Relaxed crystal structures

InTaF8 (R-3m), relaxed in r2SCAN+rVV10:
{"group": "R-3m", "cell": {"a": 6.294, "c": 10.975}, "sites": [["In", "3a", 0, 0, 0], ["Ta", "3b", 0, 0, 0.5], ["F", "6c", 0, 0, 0.3263], ["F", "18h", 0.1518, 0.8482, 0.1125]]}

InTaF8 (P21/c), relaxed in r2SCAN+rVV10:
{"group": "P2_1/c", "cell": {"a": 11.607, "b": 5.359, "c": 9.234, "beta": 101.6}, "sites": [["In", "4e", 0.0859, 0.0345, 0.1732], ["Ta", "4e", 0.3198, 0.535, 0.0739], ["F", "4e", 0.0819, 0.0867, 0.9492], ["F", "4e", 1.0062, 0.3767, 0.1757], ["F", "4e", 0.2481, 0.2547, 0.1596], ["F", "4e", 0.1918, 0.7152, 0.1507], ["F", "4e", 0.2039, 0.4803, 0.8888], ["F", "4e", 0.347, 0.8425, 0.9972], ["F", "4e", 0.4159, 0.3333, 0.988], ["F", "4e", 0.4306, 0.5817, 0.2455]]}

InTaF8 (P-1), relaxed in r2SCAN+rVV10:
{"group": "P-1", "cell": {"a": 5.625, "b": 5.294, "c": 11.062, "alpha": 90.57, "beta": 102.74, "gamma": 90.87}, "sites": [["In", "1a", 0, 0, 0], ["In", "1e", 0.5, 0.5, 0], ["Ta", "2i", 0.4194, 0.246, 0.3246], ["F", "2i", 0.2937, 0.1738, 0.9498], ["F", "2i", 0.8069, 0.3278, 0.9714], ["F", "2i", 0.1478, 0.1115, 0.1829], ["F", "2i", 0.5665, 0.3784, 0.1831], ["F", "2i", 0.2315, 0.5367, 0.2956], ["F", "2i", 0.576, 0.952, 0.2917], ["F", "2i", 0.6778, 0.3935, 0.4356], ["F", "2i", 0.2635, 0.102, 0.4375]]}

InTaF8 (C2), relaxed in r2SCAN+rVV10:
{"group": "I2", "cell": {"a": 10.889, "b": 6.764, "c": 7.773, "beta": 93.08}, "sites": [["In", "4c", -0.0229, 0, 0.2486], ["Ta", "4c", 0.2586, 0.2056, 0.0098], ["F", "2a", 0, 0.8998, 0], ["F", "2b", 0, 0.0992, 0.5], ["F", "4c", 0.1394, 0.1761, 0.1828], ["F", "4c", 0.0988, 0.2625, 0.8642], ["F", "4c", 0.3707, 0.3127, 0.2042], ["F", "4c", 0.3975, 0.2376, 0.8585], ["F", "4c", 0.253, 0.484, -0.0128], ["F", "4c", 0.3428, -0.0128, 0.1066], ["F", "4c", 0.2148, -0.0186, 0.8497]]}

InTaF8 (P21/c), relaxed in r2SCAN+rVV10:
{"group": "P2_1/c", "cell": {"a": 5.578, "b": 5.296, "c": 21.23, "beta": 88.66}, "sites": [["In", "2a", 0, 0, 0], ["In", "2d", 0.5, 0.5, 0], ["Ta", "4e", 0.2672, 0.2347, 0.1647], ["F", "4e", 0.3193, 0.1745, 0.9749], ["F", "4e", 0.8239, 0.331, 0.9832], ["F", "4e", 0.0591, 0.1132, 0.0925], ["F", "4e", 0.4848, 0.3687, 0.0929], ["F", "4e", 0.0962, 0.5323, 0.1506], ["F", "4e", 0.4385, 0.9387, 0.1467], ["F", "4e", 0.4779, 0.3688, 0.2213], ["F", "4e", 0.0502, 0.0922, 0.2208]]}

InTaF8 (P-1), relaxed in r2SCAN+rVV10:
{"group": "P-1", "cell": {"a": 5.647, "b": 5.126, "c": 42.42, "alpha": 89.97, "beta": 81.92, "gamma": 90.22}, "sites": [["In", "2i", 0.7547, 0.7494, 0.0449], ["In", "2i", 0.254, 0.2498, 0.0456], ["In", "2i", 0.2612, 0.2428, 0.1368], ["In", "2i", 0.7591, 0.7497, 0.1356], ["Ta", "2i", 0.476, 0.4633, 0.2194], ["Ta", "2i", 0.2203, 0.3159, 0.3706], ["Ta", "2i", 0.7803, 0.9901, 0.3117], ["Ta", "2i", 0.2193, -0.3303, 0.5296], ["F", "2i", 0.2507, 0.4029, 0.0003], ["F", "2i", 0.0849, 0.9212, 0.0309], ["F", "2i", 0.4237, 0.5811, 0.0594], ["F", "2i", 0.584, 0.0802, 0.0314], ["F", "2i", 0.9244, 0.4214, 0.0594], ["F", "2i", 0.7631, 0.8995, 0.0902], ["F", "2i", 0.2553, 0.1004, 0.0909], ["F", "2i", 0.5896, 0.4152, 0.1219], ["F", "2i", -0.0716, 0.078, 0.1496], ["F", "2i", 0.0883, 0.5748, 0.1246], ["F", "2i", 0.4234, 0.9042, 0.148], ["F", "2i", 0.2844, 0.3587, 0.1836], ["F", "2i", 0.7115, 0.5979, 0.1815], ["F", "2i", 0.3007, 0.7687, 0.2166], ["F", "2i", 0.637, 0.1488, 0.2089], ["F", "2i", 0.6945, 0.5943, 0.2434], ["F", "2i", 0.2651, 0.3173, 0.2516], ["F", "2i", 0.0363, 0.1265, 0.3374], ["F", "2i", 0.5323, 0.1782, 0.3456], ["F", "2i", 0.2504, 0.5656, 0.3383], ["F", "2i", 0.7428, 0.7324, 0.3431], ["F", "2i", 0.2072, 0.9776, 0.3869], ["F", "2i", 0.8037, 0.3288, 0.2953], ["F", "2i", -0.0761, 0.4152, 0.3906], ["F", "2i", 0.0115, 0.8398, 0.2831], ["F", "2i", 0.394, 0.4754, 0.3984], ["F", "2i", 0.5203, 0.903, 0.2922], ["F", "1g", 0, -0.5, 0.5], ["F", "1h", 0.5, 0.5, 0.5], ["F", "2i", 0.2535, 0.9219, 0.4975], ["F", "2i", -0.0542, 0.7963, 0.553], ["F", "2i", 1.2017, 0.3347, 0.5471], ["F", "2i", 0.4307, -0.1905, 0.5539]]}

InTaF8 (P321), relaxed in r2SCAN+rVV10:
{"group": "P321", "cell": {"a": 5.085, "c": 11.811}, "sites": [["In", "2d", "1/3", "2/3", 0.107], ["Ta", "2c", 0, 0, 0.3254], ["F", "3e", 0.6429, 0, 0], ["F", "6g", 0.0164, 0.2939, 0.201], ["F", "6g", 0.3561, 0.3498, 0.3637], ["F", "1b", 0, 0, 0.5]]}

InTaF8 (P-3c1), relaxed in r2SCAN+rVV10:
{"group": "P-3c1", "cell": {"a": 5.085, "c": 23.622}, "sites": [["In", "4d", "1/3", "2/3", 0.3035], ["Ta", "4c", 0, 0, 0.4127], ["F", "6f", 0.6428, 0, 0.25], ["F", "12g", 0.0165, 0.294, 0.3506], ["F", "12g", 0.3561, 0.3498, 0.4319], ["F", "2b", 0, 0, 0]]}

InTaF8 (P-3), relaxed in r2SCAN+rVV10:
{"group": "P-3", "cell": {"a": 5.081, "c": 23.646}, "sites": [["In", "1a", 0, 0, 0], ["In", "1b", 0, 0, 0.5], ["In", "2d", "2/3", "1/3", 0.3941], ["Ta", "2d", "1/3", "2/3", 0.1104], ["Ta", "2d", "1/3", "2/3", 0.2848], ["F", "2d", "1/3", "2/3", 0.1976], ["F", "6g", 0.3099, 0.3701, 0.0481], ["F", "6g", 0.9753, 0.3189, 0.1296], ["F", "6g", 0.6897, 0.0166, 0.2656], ["F", "6g", 0.3497, 0.9609, 0.3469], ["F", "6g", 0.9812, 0.6652, 0.4473]]}

InTaF8 (Fmm2), relaxed in r2SCAN+rVV10:
{"group": "Fmm2", "cell": {"a": 6.5, "b": 7.847, "c": 9.584}, "sites": [["In", "4a", 0, 0, 0], ["Ta", "4a", 0, 0, 0.3646], ["F", "8c", 0, 0.149, 0.1922], ["F", "8c", 0, 0.24, 0.4273], ["F", "8d", 0.1822, 0, 0.5395], ["F", "8d", 0.2074, 0, 0.8125]]}
